Relaxed structures from a DFT study of HCl adsorbed on Ge(111), with one H on each top Ge atom

They can include metastable forms and reference structures, such as a clean host or a free molecule. Learned potentials proposed many of the starting structures, and made any amorphous part.

A slab (ClGe54H19), relaxed in r2SCAN+rVV10 with the first 27 atoms held:
74
Lattice="11.9997 0 0 -5.9999 10.3921 0 0 0 27" pbc="T T F"
H 0 0 5
H 4 0 5
H 8 0 5
H -2 3.464 5
H 2 3.464 5
H 6 3.464 5
H -4 6.928 5
H 0 6.928 5
H 4 6.928 5
Ge 0 0 6.541
Ge 4 0 6.541
Ge 8 0 6.541
Ge -2 3.464 6.541
Ge 2 3.464 6.541
Ge 6 3.464 6.541
Ge -4 6.928 6.541
Ge 0 6.928 6.541
Ge 4 6.928 6.541
Ge 0 2.309 7.358
Ge 4 2.309 7.358
Ge 8 2.309 7.358
Ge -2 5.773 7.358
Ge 2 5.773 7.358
Ge 6 5.773 7.358
Ge -4 9.237 7.358
Ge 0 9.237 7.358
Ge 4 9.237 7.358
Ge 0.003 2.308 9.795
Ge 4.003 2.308 9.794
Ge 8.001 2.309 9.791
Ge -1.997 5.773 9.795
Ge 2.002 5.772 9.794
Ge 6.002 5.771 9.794
Ge -3.996 9.235 9.795
Ge 0.002 9.235 9.794
Ge 4.002 9.235 9.795
Ge 2.005 1.152 10.612
Ge 6.004 1.152 10.608
Ge 10.002 1.153 10.605
Ge 0.004 4.617 10.612
Ge 4.003 4.617 10.614
Ge 8.004 4.616 10.609
Ge -1.996 8.08 10.616
Ge 2.003 8.08 10.612
Ge 6.005 8.08 10.612
Ge 6.005 1.153 13.046
Ge 9.994 1.158 13.043
Ge 8.004 4.616 13.047
Ge 2.016 1.154 13.053
Ge 0.006 4.616 13.052
Ge 4.006 4.615 13.054
Ge -1.994 8.08 13.057
Ge 2.005 8.079 13.052
Ge 6.008 8.069 13.053
Ge -1.994 3.463 13.833
Ge 2.006 3.461 13.838
Ge 6.008 3.459 13.834
Ge -3.989 6.919 13.841
Ge 0.007 6.924 13.838
Ge 4.004 6.923 13.837
Ge -5.998 10.391 13.799
Ge -1.985 10.388 13.841
Ge 2.003 10.387 13.832
H 4.024 0.005 15.379
H 8.01 -0.001 15.374
H 11.97 0.014 15.352
H -1.994 3.455 15.374
H 2.008 3.455 15.379
H 6.013 3.455 15.375
H 0.012 6.922 15.379
H 4.01 6.925 15.379
H 8.008 6.909 15.38
H -4.843 9.773 16.568
Cl -4.071 9.328 17.499

A slab (ClGe54H19), relaxed in r2SCAN+rVV10 with the first 27 atoms held:
74
Lattice="11.9997 0 0 -5.9999 10.3921 0 0 0 27" pbc="T T F"
H 0 0 5
H 4 0 5
H 8 0 5
H -2 3.464 5
H 2 3.464 5
H 6 3.464 5
H -4 6.928 5
H 0 6.928 5
H 4 6.928 5
Ge 0 0 6.541
Ge 4 0 6.541
Ge 8 0 6.541
Ge -2 3.464 6.541
Ge 2 3.464 6.541
Ge 6 3.464 6.541
Ge -4 6.928 6.541
Ge 0 6.928 6.541
Ge 4 6.928 6.541
Ge 0 2.309 7.358
Ge 4 2.309 7.358
Ge 8 2.309 7.358
Ge -2 5.773 7.358
Ge 2 5.773 7.358
Ge 6 5.773 7.358
Ge -4 9.237 7.358
Ge 0 9.237 7.358
Ge 4 9.237 7.358
Ge 0.004 2.308 9.793
Ge 4 2.308 9.793
Ge 8.002 2.308 9.794
Ge -1.998 5.771 9.794
Ge 2.002 5.772 9.795
Ge 6.002 5.771 9.794
Ge -3.998 9.236 9.793
Ge 0.003 9.234 9.795
Ge 4.002 9.234 9.795
Ge 2.004 1.151 10.613
Ge 6.002 1.152 10.606
Ge 10.005 1.152 10.606
Ge 0.004 4.616 10.611
Ge 4.004 4.616 10.611
Ge 8.004 4.617 10.611
Ge -1.997 8.08 10.609
Ge 2.004 8.08 10.62
Ge 6.005 8.08 10.61
Ge 5.995 1.157 13.045
Ge 10.016 1.156 13.045
Ge 4.004 4.615 13.05
Ge -1.995 8.077 13.048
Ge 6.006 8.077 13.048
Ge 2.005 1.152 13.054
Ge 0.006 4.615 13.05
Ge 8.005 4.616 13.051
Ge 2.006 8.067 13.066
Ge 8.006 0.003 13.801
Ge -1.993 3.462 13.834
Ge 2.007 3.461 13.837
Ge 6.006 3.462 13.834
Ge -3.993 6.924 13.833
Ge -0.001 6.92 13.842
Ge 4.015 6.919 13.842
Ge -5.991 10.384 13.835
Ge -1.995 10.384 13.835
H 8.009 0.047 15.354
H -1.99 3.455 15.375
H 2.009 3.461 15.378
H 6.008 3.455 15.375
H -3.991 6.924 15.375
H -0.014 6.913 15.38
H 4.032 6.912 15.38
H -1.985 10.384 15.376
H 6.003 10.383 15.376
H 2.005 9.099 16.553
Cl 2.002 8.21 17.487

A slab (ClGe54H19), relaxed in r2SCAN+rVV10 with the first 27 atoms held:
74
Lattice="11.9997 0 0 -5.9999 10.3921 0 0 0 27" pbc="T T F"
H 0 0 5
H 4 0 5
H 8 0 5
H -2 3.464 5
H 2 3.464 5
H 6 3.464 5
H -4 6.928 5
H 0 6.928 5
H 4 6.928 5
Ge 0 0 6.541
Ge 4 0 6.541
Ge 8 0 6.541
Ge -2 3.464 6.541
Ge 2 3.464 6.541
Ge 6 3.464 6.541
Ge -4 6.928 6.541
Ge 0 6.928 6.541
Ge 4 6.928 6.541
Ge 0 2.309 7.358
Ge 4 2.309 7.358
Ge 8 2.309 7.358
Ge -2 5.773 7.358
Ge 2 5.773 7.358
Ge 6 5.773 7.358
Ge -4 9.237 7.358
Ge 0 9.237 7.358
Ge 4 9.237 7.358
Ge 0.003 2.307 9.793
Ge 4.002 2.306 9.793
Ge 8.002 2.308 9.794
Ge -1.998 5.772 9.794
Ge 2.001 5.773 9.795
Ge 6.003 5.771 9.794
Ge -3.996 9.237 9.793
Ge 0.003 9.235 9.795
Ge 4 9.236 9.795
Ge 2.003 1.152 10.613
Ge 6.004 1.152 10.611
Ge 10.004 1.153 10.609
Ge 0.004 4.615 10.61
Ge 4.003 4.615 10.606
Ge 8.004 4.616 10.611
Ge -1.996 8.08 10.611
Ge 2.003 8.08 10.62
Ge 6.005 8.081 10.606
Ge 10.004 1.152 13.048
Ge 0.004 4.616 13.048
Ge 4.005 4.604 13.045
Ge 6.015 8.085 13.045
Ge 2.006 1.151 13.054
Ge 6.005 1.15 13.05
Ge 8.006 4.615 13.051
Ge -1.994 8.08 13.05
Ge 1.995 8.085 13.066
Ge 8.007 0.005 13.841
Ge -1.992 3.459 13.833
Ge 2.003 3.461 13.835
Ge 6.008 3.458 13.834
Ge -3.991 6.923 13.834
Ge -0.001 6.919 13.842
Ge 4.013 6.92 13.801
Ge -5.996 10.391 13.835
Ge -1.992 10.387 13.837
H 8.011 0.019 15.38
H -1.989 3.457 15.375
H 2.01 3.466 15.376
H 6.005 3.46 15.375
H -3.994 6.925 15.375
H -0.011 6.908 15.381
H 4.054 6.897 15.354
H -1.989 10.385 15.378
H 6.003 10.382 15.376
H 2.899 7.573 16.56
Cl 2.13 8.021 17.493
